Relaxed structures from a DFT study of CHCNCH adsorbed on Al/Co-terminated CoAl(110)

They can include metastable forms and reference structures, such as a clean host or a free molecule. Learned potentials proposed many of the starting structures, and made any amorphous part.

A slab (Al32C3Co32H2N), relaxed in rev-vdW-DF2 with the first 32 atoms held:
70
Lattice="9.8332 0 0 -3.2777 9.2708 0 0 0 22.5" pbc="T T F"
Al 0 0 6
Co 2.458 0 6
Al 4.917 0 6
Co 7.375 0 6
Co -0.819 2.318 6
Al 1.639 2.318 6
Co 4.097 2.318 6
Al 6.555 2.318 6
Al -1.639 4.635 6
Co 0.819 4.635 6
Al 3.278 4.635 6
Co 5.736 4.635 6
Co -2.458 6.953 6
Al 0 6.953 6
Co 2.458 6.953 6
Al 4.917 6.953 6
Co 0.819 1.159 8.007
Al 3.278 1.159 8.007
Co 5.736 1.159 8.007
Al 8.194 1.159 8.007
Al 0 3.477 8.007
Co 2.458 3.477 8.007
Al 4.917 3.477 8.007
Co 7.375 3.477 8.007
Co -0.819 5.794 8.007
Al 1.639 5.794 8.007
Co 4.097 5.794 8.007
Al 6.555 5.794 8.007
Al -1.639 8.112 8.007
Co 0.819 8.112 8.007
Al 3.278 8.112 8.007
Co 5.736 8.112 8.007
Co 7.36 0.001 9.997
Al 9.822 0.008 10.016
Al 1.641 2.324 10.034
Co 4.076 2.312 10.033
Al 6.551 2.31 10.015
Co 9.01 2.32 9.99
Co 0.808 4.635 9.995
Al 3.304 4.612 10.016
Co 5.748 4.627 9.993
Al 8.189 4.633 10.024
Co -2.445 6.95 10.013
Al -0.002 6.964 9.993
Co 2.463 6.972 9.985
Al 4.93 6.958 9.988
Co -0.816 9.267 10.026
Al 1.628 9.263 10.061
Co 0.822 1.175 11.94
Co 7.373 3.448 11.948
Al 1.806 5.751 11.902
Co 4.195 5.826 11.91
Co 5.71 8.085 11.928
Co 5.744 1.169 11.968
Co -0.767 5.854 11.989
Al 3.284 1.117 12.145
Al 8.204 1.136 12.133
Al -0.02 3.478 12.088
Co 2.445 3.508 12.111
Al 4.936 3.482 12.115
Al 6.598 5.788 12.13
Co 0.773 7.942 12.084
Al 3.274 8.117 12.145
Al -1.722 8.162 12.121
C 0.473 6.188 13.429
C -0.427 7.225 13.538
C 1.95 4.379 13.769
N 1.246 5.391 14.254
H -0.884 7.545 14.484
H 2.5 3.833 14.552

A slab (Al32C3Co32H2N), relaxed in rev-vdW-DF2 with the first 32 atoms held:
70
Lattice="9.8332 0 0 -3.2777 9.2708 0 0 0 22.5" pbc="T T F"
Al 0 0 6
Co 2.458 0 6
Al 4.917 0 6
Co 7.375 0 6
Co -0.819 2.318 6
Al 1.639 2.318 6
Co 4.097 2.318 6
Al 6.555 2.318 6
Al -1.639 4.635 6
Co 0.819 4.635 6
Al 3.278 4.635 6
Co 5.736 4.635 6
Co -2.458 6.953 6
Al 0 6.953 6
Co 2.458 6.953 6
Al 4.917 6.953 6
Co 0.819 1.159 8.007
Al 3.278 1.159 8.007
Co 5.736 1.159 8.007
Al 8.194 1.159 8.007
Al 0 3.477 8.007
Co 2.458 3.477 8.007
Al 4.917 3.477 8.007
Co 7.375 3.477 8.007
Co -0.819 5.794 8.007
Al 1.639 5.794 8.007
Co 4.097 5.794 8.007
Al 6.555 5.794 8.007
Al -1.639 8.112 8.007
Co 0.819 8.112 8.007
Al 3.278 8.112 8.007
Co 5.736 8.112 8.007
Al 0.015 0.005 9.985
Al 4.931 0.008 10.015
Co 7.385 0.018 9.981
Al 1.624 2.316 10.007
Co 4.108 2.311 10.002
Al 6.554 2.318 10.041
Co 9.004 2.317 10.005
Co 0.814 4.636 9.996
Al 3.276 4.635 10.01
Co 5.715 4.636 10.02
Al 8.186 4.628 10.008
Co -2.449 6.948 9.994
Al -0.002 6.948 10.041
Al 4.93 6.94 10.024
Co 2.442 6.964 10.016
Co -0.788 9.25 10.026
Co 0.788 1.126 11.932
Co 2.454 3.469 11.916
Co -0.854 5.75 11.941
Co 5.824 8.163 11.905
Co 7.38 3.491 11.954
Co 4.075 5.749 12.007
Al 3.453 8.137 11.978
Co 5.674 1.067 12.083
Al 3.185 1.22 12.05
Al 4.926 3.441 12.13
Al 1.6 5.724 12.086
Al 6.539 5.805 12.125
Al -1.626 8.091 12.129
Co 0.88 8.142 12.068
Al 8.172 1.176 12.168
Al 0.003 3.443 12.158
C 2.036 7.456 13.422
C 3.122 6.595 13.511
C 4.711 0.379 13.62
N 1.338 8.373 14.143
H 4.085 1.043 14.258
H 3.582 6.465 14.502

A slab (Al32C3Co32H2N), relaxed in rev-vdW-DF2 with the first 32 atoms held:
70
Lattice="9.8332 0 0 -3.2777 9.2708 0 0 0 22.5" pbc="T T F"
Al 0 0 6
Co 2.458 0 6
Al 4.917 0 6
Co 7.375 0 6
Co -0.819 2.318 6
Al 1.639 2.318 6
Co 4.097 2.318 6
Al 6.555 2.318 6
Al -1.639 4.635 6
Co 0.819 4.635 6
Al 3.278 4.635 6
Co 5.736 4.635 6
Co -2.458 6.953 6
Al 0 6.953 6
Co 2.458 6.953 6
Al 4.917 6.953 6
Co 0.819 1.159 8.007
Al 3.278 1.159 8.007
Co 5.736 1.159 8.007
Al 8.194 1.159 8.007
Al 0 3.477 8.007
Co 2.458 3.477 8.007
Al 4.917 3.477 8.007
Co 7.375 3.477 8.007
Co -0.819 5.794 8.007
Al 1.639 5.794 8.007
Co 4.097 5.794 8.007
Al 6.555 5.794 8.007
Al -1.639 8.112 8.007
Co 0.819 8.112 8.007
Al 3.278 8.112 8.007
Co 5.736 8.112 8.007
Co 2.462 0.004 9.993
Al 4.921 0.014 10.018
Co 7.373 0.003 9.998
Al 9.826 0.011 10.025
Co -0.798 2.312 10.022
Al 1.645 2.319 10.015
Co 4.098 2.321 10.006
Al 6.562 2.323 10.009
Al -1.635 4.63 10.045
Co 0.808 4.639 10.006
Al 3.284 4.643 10.013
Co 5.743 4.636 10.008
Al -0.008 6.943 10.026
Al 4.9 6.946 9.996
Co 7.366 6.928 9.98
Co 2.435 6.971 10.014
Co 5.766 1.192 11.936
Co 2.469 3.493 11.924
Co 4.108 5.815 11.946
Al -1.761 8.071 11.947
Co 5.668 8.063 11.908
Co 0.877 1.187 12.008
Co 7.371 3.451 11.952
Co 0.787 8.151 11.955
Al 8.217 1.142 12.126
Al -0.002 3.492 12.125
Co -0.743 5.844 12.115
Al 1.683 5.774 12.107
Al 3.256 8.126 12.143
Al 3.328 1.206 12.154
Al 4.918 3.5 12.157
Al 6.574 5.772 12.16
C -0.365 8.61 13.439
C 1.856 0.289 13.488
C -0.374 6.394 13.941
N -0.211 7.614 14.4
H 1.343 0.393 14.456
H -0.292 5.618 14.721
